Relaxed structures from a DFT study of the reaction CH3* → CH2* + H* (decomposition of an adsorbed fragment; the group's H moves to a surface C atom that is bonded to its site) at two bonded surface atoms (Si-CH3 and bare C) on otherwise H-covered 4H-SiC(11-20)

They can include metastable forms and reference structures, such as a clean host or a free molecule. Learned potentials proposed many of the starting structures, and made any amorphous part.

A slab (C41H33Si40, net moment 1 μB), relaxed in r2SCAN+rVV10 with the first 32 atoms held:
114
Lattice="10.6518 0 0 0 10.0684 0 0 0 22.5" pbc="T T F"
H 0.185 2.021 6
H 5.511 2.021 6
H 3.736 4.538 6
H 9.062 4.538 6
H 1.59 7.055 6
H 6.916 7.055 6
H 3.365 9.572 6
H 8.691 9.572 6
H 3.172 2.25 6.335
H 8.498 2.25 6.335
H 1.397 4.767 6.335
H 6.723 4.767 6.335
H 3.929 7.284 6.335
H 9.255 7.284 6.335
H 0.379 9.801 6.335
H 5.704 9.801 6.335
Si 2.663 0 7.217
Si 7.989 0 7.217
C 2.663 1.89 7.217
C 7.989 1.89 7.217
Si 0.888 2.517 7.217
Si 6.213 2.517 7.217
C 0.888 4.407 7.217
C 6.213 4.407 7.217
Si 4.438 5.034 7.217
Si 9.764 5.034 7.217
C 4.438 6.924 7.217
C 9.764 6.924 7.217
Si 0.888 7.551 7.217
Si 6.213 7.551 7.217
C 0.888 9.441 7.217
C 6.213 9.441 7.217
Si 5.316 0.004 8.738
Si 10.643 0.004 8.738
C -0.001 1.895 8.743
C 5.324 1.894 8.743
Si 3.555 2.522 8.741
Si 8.88 2.521 8.739
C 8.881 4.402 8.743
Si 1.785 5.038 8.74
Si 7.11 5.039 8.733
C 1.777 6.928 8.742
C 7.103 6.929 8.74
Si 3.546 7.554 8.738
Si 8.873 7.556 8.738
C 3.546 9.436 8.744
C 8.872 9.437 8.745
C 3.555 4.403 8.753
Si 2.659 0.005 10.278
Si 7.983 0.002 10.278
C 2.666 1.898 10.278
C 7.988 1.894 10.274
Si 0.892 2.52 10.278
Si 6.215 2.519 10.28
C 0.893 4.406 10.276
C 6.214 4.405 10.263
Si 4.44 5.036 10.297
Si 9.771 5.037 10.275
C 4.437 6.928 10.274
C 9.765 6.93 10.272
Si 0.886 7.554 10.277
Si 6.21 7.553 10.274
C 0.884 9.441 10.273
C 6.208 9.439 10.273
Si 10.643 0.002 11.807
C 5.323 1.885 11.818
C 10.647 1.89 11.812
Si 3.556 2.525 11.82
Si 8.88 2.524 11.806
C 8.878 4.404 11.807
Si 1.774 5.037 11.82
Si 7.118 5.045 11.797
C 1.776 6.925 11.816
C 7.109 6.928 11.804
Si 3.547 7.558 11.805
Si 8.874 7.558 11.806
C 3.547 9.437 11.813
C 8.875 9.439 11.814
Si 5.32 10.064 11.814
C 3.544 4.408 11.855
C 6.125 4.351 13.185
Si 2.65 0.006 13.333
Si 7.988 0.014 13.34
C 2.635 1.874 13.313
C 7.981 1.887 13.322
Si 0.885 2.52 13.336
Si 6.232 2.525 13.347
C 0.842 4.382 13.315
Si 9.749 5.046 13.339
C 4.462 6.942 13.306
C 9.776 6.919 13.317
Si 6.217 7.55 13.329
Si 0.875 7.557 13.333
C 0.906 9.417 13.31
C 6.246 9.415 13.315
Si 4.444 5.076 13.405
H 3.149 2.221 14.213
H 8.494 2.256 14.217
H 1.345 4.73 14.225
H 3.967 7.332 14.203
H 9.267 7.293 14.213
H 0.394 9.767 14.216
H 5.728 9.757 14.222
H 0.199 2.048 14.576
H 5.541 2.061 14.587
H 9.039 4.585 14.568
H 6.897 7.048 14.562
H 1.562 7.092 14.576
H 3.337 9.616 14.576
H 8.677 9.619 14.579
C 3.816 4.709 15.137
H 3.616 3.669 15.382
H 2.937 5.307 15.383
H 4.623 5.046 15.797
